Relaxed structures from a DFT study of SiH3N(CH3)2 adsorbed on Si-terminated C49-TiSi2(021) (axes a < c < b)

They can include metastable forms and reference structures, such as a clean host or a free molecule. Learned potentials proposed many of the starting structures, and made any amorphous part.

A slab (C2H9NSi61Ti30), relaxed in rev-vdW-DF2 with the first 50 atoms held:
103
Lattice="11.7086 0 0 -1.6479 11.592 0 0 0 25" pbc="T T F"
Si 1.822 2.099 6
Si 10.859 4.418 6
Si 8.188 6.736 6
Si 5.517 9.055 6
Si 2.845 11.373 6
Si 8.806 2.053 6.371
Si 6.135 4.371 6.371
Si 3.464 6.689 6.371
Si 0.793 9.008 6.371
Si 9.83 11.326 6.371
Ti 7.108 0.096 7.026
Ti 4.437 2.414 7.026
Ti 1.766 4.732 7.026
Ti -0.906 7.051 7.026
Ti 8.132 9.369 7.026
Ti 11.299 2.226 7.299
Ti 8.627 4.544 7.299
Ti 5.956 6.863 7.299
Ti 3.285 9.181 7.299
Ti 0.614 11.499 7.299
Si 9.6 0.269 7.954
Si 6.929 2.587 7.954
Si 4.258 4.906 7.954
Si 1.586 7.224 7.954
Si -1.085 9.543 7.954
Si 4.876 0.222 8.325
Si 2.205 2.541 8.325
Si -0.466 4.859 8.325
Si 8.571 7.177 8.325
Si 5.9 9.496 8.325
Si 0.732 0.844 9.162
Si 9.77 3.162 9.162
Si 7.098 5.481 9.162
Si 4.427 7.799 9.162
Si 1.756 10.117 9.162
Si 7.717 0.797 9.533
Si 5.045 3.115 9.533
Si 2.374 5.434 9.533
Si -0.297 7.752 9.533
Si 8.74 10.07 9.533
Ti 3.347 1.158 10.188
Ti 0.676 3.477 10.188
Ti 9.713 5.795 10.188
Ti 7.042 8.114 10.188
Ti 4.371 10.432 10.188
Ti 10.209 0.97 10.46
Ti 7.538 3.289 10.46
Ti 4.866 5.607 10.46
Ti 2.195 7.926 10.46
Ti -0.476 10.244 10.46
Si 5.842 1.343 11.121
Si 3.17 3.656 11.131
Si 0.495 5.974 11.137
Si 9.541 8.279 11.125
Si 6.878 10.616 11.155
Si 1.144 1.323 11.51
Si 10.166 3.62 11.505
Si 7.496 5.914 11.489
Si 4.814 8.264 11.491
Si 2.167 10.6 11.492
Si 8.718 1.89 12.347
Si 6.039 4.241 12.33
Si 3.342 6.564 12.306
Si 0.704 8.905 12.318
Si 9.729 11.239 12.351
Si 3.933 1.835 12.799
Si 1.261 4.141 12.805
Si 7.631 8.758 12.792
Si 4.932 11.136 12.773
Si 10.3 6.469 12.885
Ti 11.241 2.195 13.336
Ti 5.867 6.793 13.275
Ti 3.212 9.133 13.312
Ti 0.611 11.453 13.326
Ti 8.593 4.455 13.358
Ti 10.184 9.047 13.524
Ti 6.465 2.045 13.611
Ti 3.801 4.366 13.606
Ti 1.115 6.69 13.602
Ti 7.509 11.193 13.73
Si 5.643 9.32 14.163
Si 8.298 6.959 14.291
Si 4.806 0.143 14.357
Si 2.145 2.453 14.367
Si -0.525 4.741 14.366
Si 3.53 6.771 14.62
Si 0.888 9.118 14.636
Si 8.88 2.107 14.663
Si 6.231 4.476 14.65
Si -1.636 11.589 14.675
H 10.323 8.815 15.324
H 7.403 10.181 15.479
Si 8.884 9.561 15.673
N 8.309 7.706 16.09
H 10.339 7.056 16.337
H 6.227 8.094 16.361
C 9.389 7.046 16.886
C 7.056 7.596 16.88
H 6.79 6.538 17.032
H 9.108 6 17.079
H 9.197 9.975 17.08
H 9.512 7.575 17.844
H 7.213 8.077 17.859

A slab (C2H9NSi61Ti30), relaxed in rev-vdW-DF2 with the first 50 atoms held:
103
Lattice="11.7086 0 0 -1.6479 11.592 0 0 0 25" pbc="T T F"
Si 1.822 2.099 6
Si 10.859 4.418 6
Si 8.188 6.736 6
Si 5.517 9.055 6
Si 2.845 11.373 6
Si 8.806 2.053 6.371
Si 6.135 4.371 6.371
Si 3.464 6.689 6.371
Si 0.793 9.008 6.371
Si 9.83 11.326 6.371
Ti 7.108 0.096 7.026
Ti 4.437 2.414 7.026
Ti 1.766 4.732 7.026
Ti -0.906 7.051 7.026
Ti 8.132 9.369 7.026
Ti 11.299 2.226 7.299
Ti 8.627 4.544 7.299
Ti 5.956 6.863 7.299
Ti 3.285 9.181 7.299
Ti 0.614 11.499 7.299
Si 9.6 0.269 7.954
Si 6.929 2.587 7.954
Si 4.258 4.906 7.954
Si 1.586 7.224 7.954
Si -1.085 9.543 7.954
Si 4.876 0.222 8.325
Si 2.205 2.541 8.325
Si -0.466 4.859 8.325
Si 8.571 7.177 8.325
Si 5.9 9.496 8.325
Si 0.732 0.844 9.162
Si 9.77 3.162 9.162
Si 7.098 5.481 9.162
Si 4.427 7.799 9.162
Si 1.756 10.117 9.162
Si 7.717 0.797 9.533
Si 5.045 3.115 9.533
Si 2.374 5.434 9.533
Si -0.297 7.752 9.533
Si 8.74 10.07 9.533
Ti 3.347 1.158 10.188
Ti 0.676 3.477 10.188
Ti 9.713 5.795 10.188
Ti 7.042 8.114 10.188
Ti 4.371 10.432 10.188
Ti 10.209 0.97 10.46
Ti 7.538 3.289 10.46
Ti 4.866 5.607 10.46
Ti 2.195 7.926 10.46
Ti -0.476 10.244 10.46
Si 5.846 1.33 11.112
Si 3.158 3.66 11.134
Si 0.508 5.96 11.136
Si 9.535 8.292 11.106
Si 6.87 10.616 11.151
Si 1.109 1.328 11.539
Si 10.2 3.608 11.544
Si 7.51 5.977 11.498
Si 4.835 8.273 11.51
Si 2.185 10.595 11.502
Si 6.043 4.293 12.322
Si 3.369 6.584 12.325
Si 0.725 8.907 12.331
Si 9.714 11.198 12.304
Si 8.714 1.92 12.365
Si 3.924 1.836 12.752
Si 10.309 6.464 12.765
Si 7.641 8.794 12.812
Si 4.963 11.117 12.827
Si 1.226 4.125 12.858
Ti 8.584 4.556 13.302
Ti 5.92 6.826 13.338
Ti 3.25 9.139 13.349
Ti 0.606 11.46 13.3
Ti 10.173 8.984 13.532
Ti 6.403 2.071 13.551
Ti 11.231 2.114 13.585
Ti 3.786 4.362 13.606
Ti 1.109 6.69 13.61
Ti 7.568 11.331 13.75
Si 4.777 0.157 14.338
Si 2.195 2.401 14.349
Si 8.528 7.097 14.336
Si 5.82 9.387 14.334
Si -0.601 4.832 14.388
Si 6.205 4.503 14.643
Si 3.541 6.779 14.639
Si 8.631 2.403 14.659
Si 0.886 9.121 14.659
Si -1.546 11.194 14.695
H 11.356 2.24 15.477
H 7.533 11.402 15.691
Si 10.207 1.081 15.893
N 9.946 11.53 16.575
H 1.295 1.519 16.773
H 8.713 9.808 16.76
H 9.735 1.645 17.206
C 0.966 0.623 17.314
C 9.475 10.349 17.335
H 0.18 11.539 17.427
H 10.321 9.669 17.519
H 0.599 0.916 18.311
H 9.052 10.675 18.299

A slab (C2H9NSi61Ti30), relaxed in rev-vdW-DF2 with the first 50 atoms held:
103
Lattice="11.7086 0 0 -1.6479 11.592 0 0 0 25" pbc="T T F"
Si 1.822 2.099 6
Si 10.859 4.418 6
Si 8.188 6.736 6
Si 5.517 9.055 6
Si 2.845 11.373 6
Si 8.806 2.053 6.371
Si 6.135 4.371 6.371
Si 3.464 6.689 6.371
Si 0.793 9.008 6.371
Si 9.83 11.326 6.371
Ti 7.108 0.096 7.026
Ti 4.437 2.414 7.026
Ti 1.766 4.732 7.026
Ti -0.906 7.051 7.026
Ti 8.132 9.369 7.026
Ti 11.299 2.226 7.299
Ti 8.627 4.544 7.299
Ti 5.956 6.863 7.299
Ti 3.285 9.181 7.299
Ti 0.614 11.499 7.299
Si 9.6 0.269 7.954
Si 6.929 2.587 7.954
Si 4.258 4.906 7.954
Si 1.586 7.224 7.954
Si -1.085 9.543 7.954
Si 4.876 0.222 8.325
Si 2.205 2.541 8.325
Si -0.466 4.859 8.325
Si 8.571 7.177 8.325
Si 5.9 9.496 8.325
Si 0.732 0.844 9.162
Si 9.77 3.162 9.162
Si 7.098 5.481 9.162
Si 4.427 7.799 9.162
Si 1.756 10.117 9.162
Si 7.717 0.797 9.533
Si 5.045 3.115 9.533
Si 2.374 5.434 9.533
Si -0.297 7.752 9.533
Si 8.74 10.07 9.533
Ti 3.347 1.158 10.188
Ti 0.676 3.477 10.188
Ti 9.713 5.795 10.188
Ti 7.042 8.114 10.188
Ti 4.371 10.432 10.188
Ti 10.209 0.97 10.46
Ti 7.538 3.289 10.46
Ti 4.866 5.607 10.46
Ti 2.195 7.926 10.46
Ti -0.476 10.244 10.46
Si 5.841 1.336 11.142
Si 0.501 5.971 11.142
Si 9.539 8.302 11.128
Si 6.877 10.612 11.128
Si 3.17 3.653 11.152
Si 1.129 1.301 11.504
Si 10.146 3.647 11.478
Si 7.51 5.958 11.508
Si 4.842 8.274 11.508
Si 2.183 10.558 11.478
Si 8.704 1.912 12.323
Si 6.037 4.263 12.318
Si 3.371 6.577 12.318
Si 0.668 8.886 12.323
Si 9.773 11.261 12.474
Si 3.932 1.83 12.822
Si 1.259 4.151 12.822
Si 10.287 6.493 12.808
Si 7.612 8.771 12.761
Si 4.981 11.098 12.808
Ti 11.201 2.296 13.286
Ti 8.586 4.496 13.329
Ti 5.909 6.809 13.325
Ti 3.243 9.133 13.329
Ti 0.696 11.413 13.287
Ti 6.472 2.064 13.613
Ti 3.794 4.371 13.625
Ti 1.133 6.698 13.613
Ti 10.094 9.038 13.669
Ti 7.527 11.265 13.669
Si 4.842 0.121 14.333
Si -0.562 4.811 14.333
Si 8.433 7.061 14.31
Si 5.803 9.343 14.31
Si 2.117 2.438 14.47
Si 8.903 2.143 14.619
Si 6.214 4.463 14.633
Si 3.545 6.78 14.633
Si 0.868 9.116 14.62
Si 0.528 0.608 14.797
H 10.174 9.199 15.513
H 7.676 11.368 15.512
Si 8.822 10.165 15.673
N 10.004 11.527 16.474
H 10.15 1.433 16.72
H -0.008 10.253 16.72
H 8.294 9.557 16.933
C 10.91 0.914 17.317
C -0.63 10.931 17.317
H 1.655 0.14 17.72
H -0.096 1.66 17.718
H 10.424 0.38 18.148
H -1.091 10.373 18.146

A slab (C2H9NSi61Ti30), relaxed in rev-vdW-DF2 with the first 50 atoms held:
103
Lattice="11.7086 0 0 -1.6479 11.592 0 0 0 25" pbc="T T F"
Si 1.822 2.099 6
Si 10.859 4.418 6
Si 8.188 6.736 6
Si 5.517 9.055 6
Si 2.845 11.373 6
Si 8.806 2.053 6.371
Si 6.135 4.371 6.371
Si 3.464 6.689 6.371
Si 0.793 9.008 6.371
Si 9.83 11.326 6.371
Ti 7.108 0.096 7.026
Ti 4.437 2.414 7.026
Ti 1.766 4.732 7.026
Ti -0.906 7.051 7.026
Ti 8.132 9.369 7.026
Ti 11.299 2.226 7.299
Ti 8.627 4.544 7.299
Ti 5.956 6.863 7.299
Ti 3.285 9.181 7.299
Ti 0.614 11.499 7.299
Si 9.6 0.269 7.954
Si 6.929 2.587 7.954
Si 4.258 4.906 7.954
Si 1.586 7.224 7.954
Si -1.085 9.543 7.954
Si 4.876 0.222 8.325
Si 2.205 2.541 8.325
Si -0.466 4.859 8.325
Si 8.571 7.177 8.325
Si 5.9 9.496 8.325
Si 0.732 0.844 9.162
Si 9.77 3.162 9.162
Si 7.098 5.481 9.162
Si 4.427 7.799 9.162
Si 1.756 10.117 9.162
Si 7.717 0.797 9.533
Si 5.045 3.115 9.533
Si 2.374 5.434 9.533
Si -0.297 7.752 9.533
Si 8.74 10.07 9.533
Ti 3.347 1.158 10.188
Ti 0.676 3.477 10.188
Ti 9.713 5.795 10.188
Ti 7.042 8.114 10.188
Ti 4.371 10.432 10.188
Ti 10.209 0.97 10.46
Ti 7.538 3.289 10.46
Ti 4.866 5.607 10.46
Ti 2.195 7.926 10.46
Ti -0.476 10.244 10.46
Si 5.83 1.334 11.148
Si 3.177 3.652 11.128
Si 0.49 5.982 11.119
Si 9.537 8.285 11.127
Si 6.879 10.607 11.12
Si 1.159 1.317 11.536
Si 10.191 3.646 11.513
Si 7.52 5.964 11.51
Si 4.84 8.273 11.502
Si 2.13 10.576 11.502
Si 8.723 1.955 12.312
Si 6.047 4.276 12.309
Si 3.374 6.581 12.321
Si 0.688 8.895 12.316
Si 9.76 11.225 12.363
Si 1.251 4.179 12.749
Si 10.294 6.45 12.805
Si 7.627 8.772 12.787
Si 5 11.094 12.793
Si 3.925 1.875 12.86
Ti 11.258 2.193 13.344
Ti 8.585 4.499 13.334
Ti 5.912 6.815 13.325
Ti 3.242 9.115 13.311
Ti 6.486 2.075 13.55
Ti 0.559 11.477 13.537
Ti 3.793 4.387 13.594
Ti 1.126 6.684 13.593
Ti 10.147 8.972 13.57
Ti 7.454 11.332 13.595
Si 4.782 0.01 14.258
Si -0.524 4.754 14.35
Si 8.489 7.068 14.349
Si 5.828 9.376 14.329
Si 2.071 2.561 14.351
Si 8.881 2.168 14.626
Si 6.226 4.485 14.616
Si 3.551 6.798 14.638
Si 0.852 9.052 14.637
Si 9.764 11.333 14.705
H 1.266 0.088 15.21
Si 2.818 0.087 16.13
N 4.712 0.137 16.207
H 4.765 2.265 16.264
H 3.276 9.637 16.541
H 6.327 1.455 16.618
C 5.235 1.411 16.767
H 4.753 10.601 16.835
H 2.469 1.298 16.949
C 3.657 10.584 16.945
H 0.87 10.511 17.03
H 5.011 1.459 17.844
H 3.385 10.665 18.009
